Relaxed surfaces of Ge2SiSe4Br4 (P2221)

Miller indices refer to the conventional cell with roughly a = 6.1 Å, b = 10.1 Å, c = 11.2 Å. A slab's termination, or an adsorbate's site, needn't be the most stable one. Unless it was free, the lattice is the bulk crystal's, which may come from another functional.

A (010) slab (16 Br, 8 Ge, 16 Se and 4 Si atoms), relaxed in r2SCAN+rVV10:
44
Lattice="6.1526 0 0 0 11.3153 0 0 0 36.1258" pbc="T T F"
Br 4.787 7.314 6.97
Br 1.366 9.659 6.97
Si 0 8.486 8.22
Br 1.177 7.112 9.472
Br 4.976 9.861 9.472
Se 4.271 6.57 11.472
Se 1.881 10.403 11.472
Se 4.961 1.538 12.021
Se 1.191 4.12 12.021
Ge 0.35 0.034 13.008
Ge 3.42 0.031 12.993
Ge 2.732 5.627 12.993
Ge 5.803 5.623 13.008
Se 1.198 7.134 13.98
Se 4.955 9.839 13.98
Se 1.898 0.997 14.519
Se 4.255 4.661 14.519
Br 5.009 1.426 16.569
Br 1.143 4.232 16.569
Br 4.756 7.351 17.047
Br 1.397 9.622 17.047
Si 0 2.829 17.828
Si 0 8.486 18.298
Br 1.397 1.693 19.079
Br 4.756 3.964 19.079
Br 1.143 7.083 19.557
Br 5.009 9.89 19.557
Se 4.255 6.654 21.607
Se 1.898 10.318 21.607
Se 4.955 1.476 22.146
Se 1.198 4.181 22.146
Ge 2.732 5.689 23.133
Ge 5.803 5.692 23.118
Ge 0.35 11.281 23.118
Ge 3.42 11.284 23.133
Se 1.191 7.196 24.105
Se 4.961 9.777 24.105
Se 1.881 0.913 24.653
Se 4.271 4.745 24.653
Br 4.976 1.454 26.654
Br 1.177 4.204 26.654
Si 0 2.829 27.906
Br 1.366 1.656 29.156
Br 4.787 4.002 29.156

A (012) slab (24 Br, 12 Ge, 24 Se and 6 Si atoms), relaxed in r2SCAN+rVV10:
66
Lattice="6.1526 0 0 0 23.1184 0 0 0 27.646" pbc="T T F"
Br 1.032 22.766 6.847
Se 4.909 17.442 7.088
Se 4.411 5.472 7.263
Br 1.313 11.575 7.293
Se 1.329 7.76 8.262
Br 4.771 1.814 8.352
Br 4.89 13.775 8.417
Si 6.093 0.094 8.697
Se 1.827 19.377 8.651
Ge 2.861 6.09 8.934
Si 6.084 12.002 8.941
Ge 0.285 17.596 8.883
Ge 3.36 17.591 8.865
Ge 5.938 6.104 8.956
Se 1.824 15.803 9.037
Br 4.739 10.302 9.287
Br 4.88 21.472 9.292
Se 1.325 4.408 9.573
Br 1.373 0.546 10.298
Se 4.38 6.765 10.614
Se 4.885 17.789 10.666
Br 1.092 12.377 10.774
Se 5.052 3.058 12.035
Br 1.231 8.462 11.968
Se 4.194 14.031 12.203
Br 1.375 20.203 12.235
Se 1.127 16.442 13.065
Br 4.757 10.465 13.331
Br 5.067 22.569 13.277
Se 1.982 5.043 13.661
Ge 0.441 3.252 13.823
Ge 3.516 3.252 13.823
Si 0.03 8.856 13.772
Ge 2.662 14.811 13.823
Ge 5.735 14.811 13.823
Si 0.03 20.766 13.874
Se 1.982 1.46 13.985
Br 4.757 19.157 14.315
Br 5.067 7.053 14.369
Se 1.127 13.18 14.581
Br 1.375 9.419 15.411
Se 4.194 15.591 15.443
Se 5.052 3.446 15.611
Br 1.231 21.161 15.678
Br 1.092 17.245 16.872
Se 4.885 11.833 16.98
Se 4.38 22.858 17.032
Br 1.373 5.958 17.348
Se 1.325 2.096 18.073
Br 4.88 8.15 18.354
Br 4.739 19.32 18.359
Se 1.824 13.819 18.609
Ge 2.861 0.414 18.712
Ge 5.938 0.399 18.69
Si 6.084 17.62 18.705
Ge 0.285 12.026 18.763
Ge 3.36 12.031 18.781
Si 6.093 6.409 18.949
Se 1.827 10.245 18.995
Br 4.89 15.847 19.229
Br 4.771 4.689 19.294
Se 1.329 21.862 19.384
Se 4.411 1.032 20.383
Br 1.313 18.047 20.353
Se 4.909 12.18 20.558
Br 1.032 6.856 20.799

A (011) slab (16 Br, 8 Ge, 16 Se and 4 Si atoms), relaxed in r2SCAN+rVV10 with the first 22 atoms held:
44
Lattice="6.1526 0 0 0 15.1539 0 0 0 30.3949" pbc="T T F"
Se 1.903 11.654 12.113
Br 1.147 3.785 12.356
Ge 0.361 13.41 12.503
Ge 3.434 13.41 12.503
Br 1.147 7.881 12.65
Se 1.903 0.012 12.893
Br 5.006 1.698 14.215
Si 0 3.58 14.226
Se 4.969 13.027 14.261
Br 4.756 5.264 14.393
Se 4.25 9 14.477
Br 1.396 3.552 15.918
Se 1.183 10.976 16.088
Ge 2.718 9.185 16.266
Ge 5.792 9.185 16.266
Se 1.183 7.395 16.444
Br 1.396 14.819 16.614
Se 4.25 9.371 18.056
Br 4.756 13.107 18.139
Br 5.006 1.519 18.317
Se 4.969 5.344 18.271
Si 0 14.791 18.306
Se 4.308 2.146 7.008
Se 1.22 4.162 8.549
Ge 2.753 2.375 8.768
Ge 5.827 2.387 8.802
Se 1.212 0.594 8.976
Br 1.425 8.167 9.092
Se 4.266 2.628 10.568
Br 4.807 6.386 10.55
Se 4.973 13.797 10.747
Si 0.016 8.092 10.77
Br 4.996 9.955 10.799
Se 1.917 3.193 19.629
Br 1.136 10.491 19.913
Ge 0.374 4.946 20.014
Ge 3.448 4.944 20.038
Br 1.138 14.598 20.176
Se 1.912 6.689 20.466
Se 5 4.498 21.763
Br 5.003 8.389 21.754
Si 6.112 10.29 21.763
Br 4.685 11.947 21.905
Br 1.321 10.313 23.481

A (001) slab (8 Br, 4 Ge, 8 Se and 2 Si atoms), relaxed in r2SCAN+rVV10 with the first 7 atoms held:
22
Lattice="6.1526 0 0 0 10.08 0 0 0 25.2394" pbc="T T F"
Si 0 4.828 11.234
Br 1.396 6.073 12.38
Br 5.006 3.568 12.632
Se 4.969 9.022 12.608
Se 1.903 1.46 13.011
Ge 0.361 0 14.063
Ge 3.434 0 14.063
Se 1.167 1.039 6.916
Se 4.252 8.647 7.323
Ge 2.712 0.012 8.381
Ge 5.787 0.012 8.393
Se 4.243 1.485 9.416
Br 1.149 3.569 9.838
Se 1.183 9.01 9.825
Br 4.766 6.065 10.069
Se 1.9 8.639 15.137
Se 4.973 1.035 15.531
Br 4.962 6.46 15.609
Br 1.4 3.997 15.839
Si 0.013 5.243 16.996
Br 4.824 3.974 18.181
Br 1.149 6.553 18.34

A (021) slab (24 Br, 12 Ge, 24 Se and 6 Si atoms), relaxed in r2SCAN+rVV10 with the first 35 atoms held:
66
Lattice="6.1526 0 0 0 24.7739 0 0 0 30.2357" pbc="T T F"
Se 4.25 13.738 11.554
Br 4.756 2.101 11.687
Se 1.903 20.094 11.919
Si 0 3.654 12.358
Se 4.969 17.64 12.572
Br 1.147 23.852 12.553
Br 5.006 5.444 12.94
Se 1.183 11.611 12.941
Ge 2.718 13.371 13.315
Ge 5.792 13.371 13.315
Se 1.183 15.131 13.69
Br 5.006 21.298 13.69
Br 1.147 2.89 14.078
Se 4.969 9.101 14.059
Si 0 23.087 14.272
Se 1.903 6.648 14.712
Br 4.756 24.641 14.943
Se 4.25 13.004 15.077
Br 1.396 18.633 15.358
Ge 0.361 8.203 15.617
Ge 3.434 8.203 15.617
Br 1.396 22.547 15.876
Se 4.25 3.402 16.158
Br 4.756 16.538 16.291
Se 1.903 9.758 16.523
Si 0 18.092 16.962
Se 4.969 7.304 17.176
Br 1.147 13.515 17.157
Se 1.183 1.275 17.545
Br 5.006 19.881 17.544
Ge 2.718 3.035 17.919
Ge 5.792 3.035 17.919
Se 1.183 4.794 18.294
Br 5.006 10.962 18.294
Br 1.147 17.328 18.682
Se 4.285 23.935 6.969
Br 1.126 9.132 7.844
Se 1.191 21.845 8.356
Ge 2.731 23.602 8.713
Ge 5.805 23.603 8.747
Se 1.197 0.595 9.06
Br 4.857 6.839 9.169
Se 4.968 19.399 9.437
Si 6.121 8.577 9.624
Se 1.884 16.999 10.083
Br 4.84 10.258 10.226
Se 4.247 23.28 10.501
Br 1.399 4.177 10.754
Ge 0.358 18.543 11.016
Ge 3.428 18.529 11.006
Br 1.356 8.083 11.254
Se 4.913 23.589 18.602
Si 6.145 12.756 18.874
Se 1.867 21.177 19.374
Br 4.736 14.293 19.549
Se 4.255 2.677 19.682
Br 1.371 8.324 19.98
Ge 0.319 22.769 20.192
Ge 3.393 22.769 20.223
Br 1.387 12.252 20.487
Br 4.856 6.145 21.01
Se 1.849 24.333 21.094
Si 6.146 7.818 21.615
Se 4.947 21.929 21.788
Br 4.889 9.555 22.092
Br 1.161 7.244 23.383
